Relaxed structures: Mg3VRh4

In Mg3VRh4, every Rh atom was replaced by Co, Ni or Ir. Each began in the structure of Mg3VRh4, and the atoms and the lattice relaxed within its symmetry.

Mg3VRh4 (R-3m), relaxed in PBEsol (VASP):
{"group": "R-3m", "cell": {"a": 4.323, "c": 21.008}, "sites": [["Mg", "3a", 0, 0, 0], ["Mg", "6c", 0, 0, 0.2525], ["Rh", "6c", 0, 0, 0.1292], ["Rh", "6c", 0, 0, 0.3811], ["V", "3b", 0, 0, 0.5]]}

Mg3VCo4 (R-3m), relaxed in PBEsol (VASP):
{"group": "R-3m", "cell": {"a": 4.158, "c": 20.095}, "sites": [["Co", "6c", 0, 0, 0.1293], ["Co", "6c", 0, 0, 0.3837], ["Mg", "3a", 0, 0, 0], ["Mg", "6c", 0, 0, 0.2521], ["V", "3b", 0, 0, 0.5]]}

Mg3VNi4 (R-3m), relaxed in PBEsol (VASP):
{"group": "R-3m", "cell": {"a": 4.206, "c": 20.513}, "sites": [["Mg", "3a", 0, 0, 0], ["Mg", "6c", 0, 0, 0.2521], ["Ni", "6c", 0, 0, 0.1313], ["Ni", "6c", 0, 0, 0.384], ["V", "3b", 0, 0, 0.5]]}

Mg3VIr4 (R-3m), relaxed in PBEsol (VASP):
{"group": "R-3m", "cell": {"a": 4.326, "c": 21.078}, "sites": [["Ir", "6c", 0, 0, 0.129], ["Ir", "6c", 0, 0, 0.3802], ["Mg", "3a", 0, 0, 0], ["Mg", "6c", 0, 0, 0.2529], ["V", "3b", 0, 0, 0.5]]}

Mg3VNi4 (R-3m), held on the lattice of Mg3VRh4, relaxed in r2SCAN (VASP):
{"group": "R-3m", "cell": {"a": 4.336, "c": 21.081}, "sites": [["Mg", "3a", 0, 0, 0], ["Mg", "6c", 0, 0, 0.2518], ["Ni", "6c", 0, 0, 0.132], ["Ni", "6c", 0, 0, 0.3868], ["V", "3b", 0, 0, 0.5]]}

Mg3VNi4 (R-3m), held on the lattice of Mg3VRh4, relaxed in PBEsol (VASP):
{"group": "R-3m", "cell": {"a": 4.323, "c": 21.008}, "sites": [["Mg", "3a", 0, 0, 0], ["Mg", "6c", 0, 0, 0.2517], ["Ni", "6c", 0, 0, 0.1319], ["Ni", "6c", 0, 0, 0.3874], ["V", "3b", 0, 0, 0.5]]}
